Relaxed structures from a DFT study of these cases:
- Ni on Al's site in CuAl2 (I4/mcm)
- Ni on Cu's site in CuAl2 (I4/mcm)

They can include metastable forms and reference structures, such as a clean host or a free molecule. Learned potentials proposed many of the starting structures, and made any amorphous part.

A periodic cell (Al128Cu63Ni), relaxed in r2SCAN:
192
Lattice="-12.0028 0 -9.6007 0 12.0028 -9.6007 12.0028 0 -9.6007" pbc="T T T"
Al 0.958 9.959 -26.395
Al -2.044 11.044 -26.395
Al 0.958 8.045 -24.004
Al -0.956 9.956 -23.997
Al -3.958 11.045 -24.004
Al 2.047 11.047 -23.997
Cu 0 6 -22.801
Cu -3.002 9.002 -22.803
Cu 3.001 9.001 -22.803
Al 0.951 3.955 -21.601
Al 2.047 6.956 -21.602
Al -0.957 8.047 -21.603
Al -5.047 9.956 -21.602
Al 0.957 9.958 -21.601
Al -2.045 11.046 -21.601
Al 3.956 11.046 -21.603
Al -8.048 11.052 -21.601
Cu 0 6.005 -20.402
Cu -3.001 9.002 -20.402
Cu 3.001 9.002 -20.402
Al 0.934 2 -19.227
Al -0.951 3.955 -19.202
Al -3.956 5.039 -19.202
Al 2.044 5.043 -19.202
Al -2.047 6.956 -19.201
Al 3.957 6.957 -19.201
Al -5.046 8.046 -19.201
Al 0.957 8.047 -19.2
Al 6.964 8.046 -19.202
Al -6.96 9.959 -19.202
Al -0.957 9.958 -19.202
Al 5.047 9.956 -19.201
Al -3.956 11.046 -19.2
Al 2.045 11.046 -19.202
Al -10.002 11.068 -19.227
Al 8.048 11.052 -19.202
Cu 0 0 -17.983
Cu -2.993 2.987 -18.008
Cu 2.987 2.993 -18.008
Cu -6.001 6.001 -18.002
Cu 0 6 -18.002
Cu 6.001 6.001 -18.002
Cu -9.009 9.016 -18.008
Cu -3.001 9.001 -18
Cu 3.002 9.002 -18
Cu 9.016 9.009 -18.008
Al 2.044 0.958 -16.795
Al -0.958 2.044 -16.795
Al -5.042 3.956 -16.804
Al 0.954 3.956 -16.804
Al 6.956 3.956 -16.799
Al -8.047 5.046 -16.799
Al -2.046 5.041 -16.805
Al 3.956 5.042 -16.804
Al -3.956 6.956 -16.799
Al 2.045 6.955 -16.8
Al 8.047 6.961 -16.804
Al -6.961 8.047 -16.804
Al -0.958 8.045 -16.799
Al 5.046 8.047 -16.799
Al -5.047 9.958 -16.8
Al 0.956 9.956 -16.806
Al 6.961 9.957 -16.805
Al -8.047 11.048 -16.804
Al -2.047 11.047 -16.806
Al 3.958 11.045 -16.799
Cu 0 0 -15.596
Cu -3.002 2.999 -15.604
Cu 2.999 3.002 -15.604
Cu -6.001 6.001 -15.601
Cu -0.002 6.001 -15.601
Cu 6.001 6.001 -15.601
Cu -9.001 9.004 -15.604
Cu -3.002 9.004 -15.598
Cu 2.999 9.001 -15.598
Cu 9.004 9.001 -15.604
Cu 6.001 12.001 -15.601
Al -2.047 0.956 -14.396
Al 3.958 0.958 -14.403
Al -5.047 2.045 -14.402
Al 0.956 2.047 -14.396
Al 6.961 2.046 -14.397
Al -6.961 3.956 -14.398
Al -0.958 3.958 -14.403
Al 5.046 3.956 -14.403
Al -9.957 5.041 -14.397
Al -3.956 5.046 -14.403
Al 2.045 5.047 -14.402
Al 8.047 5.042 -14.398
Al -8.047 6.956 -14.403
Al -2.046 6.961 -14.397
Al 3.956 6.961 -14.398
Al 9.958 6.955 -14.402
Al -5.042 8.047 -14.398
Al 0.954 8.047 -14.398
Al 6.956 8.047 -14.403
Al -6.955 9.958 -14.402
Al -0.958 9.959 -14.408
Al 5.041 9.957 -14.397
Al -3.956 11.048 -14.398
Al 2.044 11.044 -14.408
Cu -6.002 0 -13.201
Cu 0 0 -13.201
Cu 6.002 0 -13.201
Cu -9.009 2.987 -13.195
Cu -3.001 3.002 -13.202
Cu 3.002 3.001 -13.202
Cu 9.016 2.993 -13.195
Cu -6.001 6.001 -13.201
Cu 0 6.002 -13.201
Cu 6.001 6.001 -13.201
Cu -2.993 9.016 -13.195
Cu 2.987 9.009 -13.195
Al -3.956 0.957 -12.002
Al 2.045 0.957 -12
Al 8.048 0.951 -12
Al -6.96 2.044 -12
Al -0.957 2.045 -12
Al 5.047 2.047 -12.001
Al -5.046 3.957 -12.002
Al 0.957 3.956 -12.002
Al 6.964 3.956 -12
Al -8.046 5.039 -12
Al -2.047 5.047 -12.001
Al 3.957 5.046 -12.002
Al 9.959 5.043 -12
Al -3.956 6.964 -12
Al 2.044 6.96 -12
Al 8.046 6.957 -12.002
Al -6.957 8.046 -12.002
Al -0.951 8.048 -12
Al 5.039 8.046 -12
Al -5.043 9.959 -12
Al 0.934 10.002 -11.975
Al -2 11.068 -11.975
Cu -5.998 0 -10.801
Cu 0 0 -10.801
Cu 5.998 0 -10.801
Cu -9.006 2.996 -10.801
Cu -3.001 3.001 -10.801
Cu 3.001 3.001 -10.801
Cu 9.006 2.996 -10.801
Cu -6.001 6.001 -10.801
Cu 0 5.998 -10.801
Cu 6.001 6.001 -10.801
Cu -2.996 9.006 -10.801
Cu 2.996 9.006 -10.801
Al 10.002 0.934 -9.626
Al -8.048 0.951 -9.601
Al -2.045 0.957 -9.601
Al 3.956 0.957 -9.599
Al -5.047 2.047 -9.601
Al 0.957 2.045 -9.601
Al 6.96 2.044 -9.602
Al -6.964 3.956 -9.602
Al -0.957 3.956 -9.599
Al 5.046 3.957 -9.6
Al -3.957 5.046 -9.6
Al 2.047 5.047 -9.601
Al -2.044 6.96 -9.602
Al 3.956 6.964 -9.602
Al 0.951 8.048 -9.601
Al -0.934 10.002 -9.626
Cu -6.002 0 -8.401
Cu 0 0 -8.401
Cu 6.002 0 -8.401
Cu -3.002 3.001 -8.399
Cu 3.001 3.002 -8.399
Cu 0 6.002 -8.401
Al -3.958 0.958 -7.199
Al 2.047 0.956 -7.205
Al 8.047 0.954 -7.204
Al -6.961 2.046 -7.204
Al -0.956 2.047 -7.205
Al 5.047 2.045 -7.199
Al 0.958 3.958 -7.199
Al -2.045 5.047 -7.199
Al 2.046 6.961 -7.204
Al -0.954 8.047 -7.204
Cu -6.001 0.002 -6
Cu 0 0 -6.006
Cu -2.999 3.002 -5.998
Cu 3.002 2.999 -5.998
Cu 0.002 6.001 -6
Al -2.044 0.958 -4.807
Al 3.956 0.954 -4.797
Al 0.958 2.044 -4.807
Al -0.954 3.956 -4.797
Cu 0 0 -3.619
Al 2 0.934 -2.375
Al -0.934 2 -2.375
Ni 0 0 -1.2

A periodic cell (Al127Cu64Ni), relaxed in r2SCAN:
192
Lattice="-12.0028 0 -9.6007 0 12.0028 -9.6007 12.0028 0 -9.6007" pbc="T T T"
Al 0.957 8.051 -24.009
Al -0.951 9.959 -24.009
Al -3.959 11.047 -24.006
Al 2.041 11.043 -24.008
Cu 0.001 6.008 -22.807
Cu -2.994 9.003 -22.807
Cu 3 9.002 -22.805
Cu -6.015 11.996 -22.8
Cu 5.998 12.001 -22.803
Al 0.958 3.969 -21.602
Al -2.043 5.048 -21.602
Al -3.954 6.959 -21.602
Al 2.043 6.959 -21.602
Al -0.953 8.049 -21.602
Al 5.043 8.047 -21.602
Al -5.033 9.96 -21.602
Al 0.955 9.957 -21.602
Al -2.043 11.045 -21.602
Al 3.955 11.044 -21.602
Cu 0.001 6.008 -20.397
Cu -2.994 9.003 -20.397
Cu 3 9.002 -20.398
Cu -6.015 11.996 -20.403
Cu 5.998 12.001 -20.4
Al -10.049 10.956 -19.364
Al 0.947 2.043 -19.204
Al -0.96 3.967 -19.198
Al -3.954 5.048 -19.199
Al 2.044 5.043 -19.198
Al -2.04 6.962 -19.192
Al 3.956 6.958 -19.198
Al -5.035 8.043 -19.198
Al 0.957 8.051 -19.194
Al 6.963 8.051 -19.205
Al -6.959 9.949 -19.204
Al -0.951 9.959 -19.194
Al 5.044 9.958 -19.198
Al -3.959 11.047 -19.198
Al 2.041 11.043 -19.195
Al 8.041 11.044 -19.205
Cu 0.004 0.004 -18.014
Cu -3.002 3.004 -17.998
Cu 2.998 2.989 -18.008
Cu -5.998 6 -17.998
Cu 0.004 6.009 -17.99
Cu 6.003 6.004 -18.004
Cu -8.998 9.006 -18.014
Cu -2.993 9.006 -17.99
Cu 3.001 9.002 -17.992
Cu 9.019 9.01 -18.015
Cu -6.013 12 -18.008
Cu 5.997 12.001 -17.997
Al 2.043 0.95 -16.809
Al -0.955 2.045 -16.804
Al -5.044 3.958 -16.796
Al 0.955 3.96 -16.797
Al 3.958 5.039 -16.804
Al -2.041 5.051 -16.792
Al -3.951 6.961 -16.792
Al 2.05 6.962 -16.787
Al 8.052 6.961 -16.81
Al -6.957 8.047 -16.804
Al 5.046 8.047 -16.798
Al -0.943 8.059 -16.786
Al -11.027 9.977 -16.832
Al -5.042 9.957 -16.797
Al 0.975 9.977 -16.771
Al 6.961 9.957 -16.806
Al -8.052 11.045 -16.809
Al 3.95 11.045 -16.794
Al -2.04 11.052 -16.787
Al 9.963 11.052 -16.815
Cu 0 0 -15.611
Cu -2.998 3.002 -15.599
Cu 2.999 2.996 -15.606
Cu -6 6.004 -15.599
Cu 0.007 6.018 -15.588
Cu 6.005 6 -15.605
Cu -9.002 9.002 -15.611
Cu -2.984 9.01 -15.588
Cu 3.004 9.006 -15.589
Cu 9.01 9.006 -15.613
Cu -6.006 12.001 -15.606
Cu 5.99 12 -15.595
Al -2.044 0.956 -14.404
Al 3.954 0.954 -14.408
Al -5.051 2.043 -14.397
Al 0.956 2.043 -14.405
Al 6.954 2.042 -14.408
Al -6.959 3.952 -14.397
Al -0.951 3.962 -14.397
Al 5.043 3.954 -14.408
Al -9.958 5.043 -14.405
Al -3.953 5.049 -14.397
Al 2.042 5.04 -14.397
Al 8.049 5.048 -14.403
Al 3.96 6.947 -14.4
Al -8.046 6.958 -14.404
Al -2.033 6.969 -14.373
Al 9.962 6.962 -14.41
Al 6.967 8.043 -14.405
Al -5.04 8.051 -14.397
Al 5.044 9.949 -14.398
Al -6.959 9.958 -14.405
Al -3.962 11.044 -14.397
Al 0.975 8.077 -14.35
Al -0.925 9.977 -14.35
Al 1.954 10.956 -14.239
Cu 0 -0.001 -13.205
Cu -9.009 2.987 -13.199
Cu -3.001 2.998 -13.2
Cu 2.999 2.997 -13.202
Cu 8.993 3.006 -13.203
Cu -6.004 6.001 -13.2
Cu -0.002 6.012 -13.195
Cu 6.006 5.992 -13.203
Cu -2.99 9.001 -13.195
Cu 3.034 8.96 -13.187
Al -3.965 0.953 -12.001
Al 2.042 0.954 -12.001
Al 8.041 0.957 -12.001
Al -6.967 2.035 -12.001
Al -0.955 2.042 -12.001
Al 5.043 2.042 -12.001
Al 11.035 2.074 -12.001
Al -5.051 3.951 -12.001
Al 0.954 3.96 -12.001
Al 6.955 3.955 -12.001
Al -8.049 5.037 -12.001
Al -2.043 5.047 -12.001
Al 3.958 5.04 -12.001
Al -3.955 6.959 -12.001
Al 2.04 6.969 -12.001
Al 5.075 8.034 -12.001
Al -0.837 8.165 -12.001
Ni 0.915 9.917 -12.001
Al -5.042 9.956 -12.001
Al -2.033 11.042 -12.001
Al 3.927 11.013 -12.001
Cu 0 -0.001 -10.797
Cu -9.009 2.987 -10.803
Cu -3.001 2.998 -10.802
Cu 2.999 2.997 -10.8
Cu 8.993 3.006 -10.799
Cu -6.004 6.001 -10.802
Cu -0.002 6.012 -10.807
Cu 6.006 5.992 -10.799
Cu -2.99 9.001 -10.807
Cu 3.034 8.96 -10.814
Al 0.975 8.077 -9.652
Al -0.925 9.977 -9.652
Al -8.102 0.9 -9.611
Al -2.044 0.956 -9.597
Al 3.954 0.954 -9.594
Al 9.947 0.96 -9.602
Al -5.051 2.043 -9.604
Al 0.956 2.043 -9.597
Al 6.954 2.042 -9.594
Al -6.959 3.952 -9.604
Al -0.951 3.962 -9.605
Al 5.043 3.954 -9.594
Al -3.953 5.049 -9.605
Al 2.042 5.04 -9.605
Al 3.96 6.947 -9.602
Al -2.033 6.969 -9.629
Cu 0 0 -8.391
Cu -2.998 3.002 -8.403
Cu 2.999 2.996 -8.396
Cu 0.007 6.018 -8.414
Al 2.043 0.95 -7.193
Al -3.964 0.957 -7.203
Al 8.039 0.957 -7.198
Al -6.961 2.041 -7.212
Al -0.955 2.045 -7.197
Al 5.042 2.041 -7.189
Al -5.044 3.958 -7.206
Al 0.955 3.96 -7.205
Al 3.958 5.039 -7.198
Al -2.041 5.051 -7.21
Al 2.05 6.962 -7.214
Al -0.943 8.059 -7.216
Cu 0.004 0.004 -5.988
Cu -3.002 3.004 -6.004
Cu 2.998 2.989 -5.994
Cu 0.004 6.009 -6.012
Al 3.9 0.9 -4.79
Al -2.055 0.96 -4.799
Al 0.947 2.043 -4.797
Al -0.96 3.967 -4.804
Cu -0.042 0.033 -3.587
Al 2.011 0.926 -2.4
Cu -0.042 0.033 -1.214
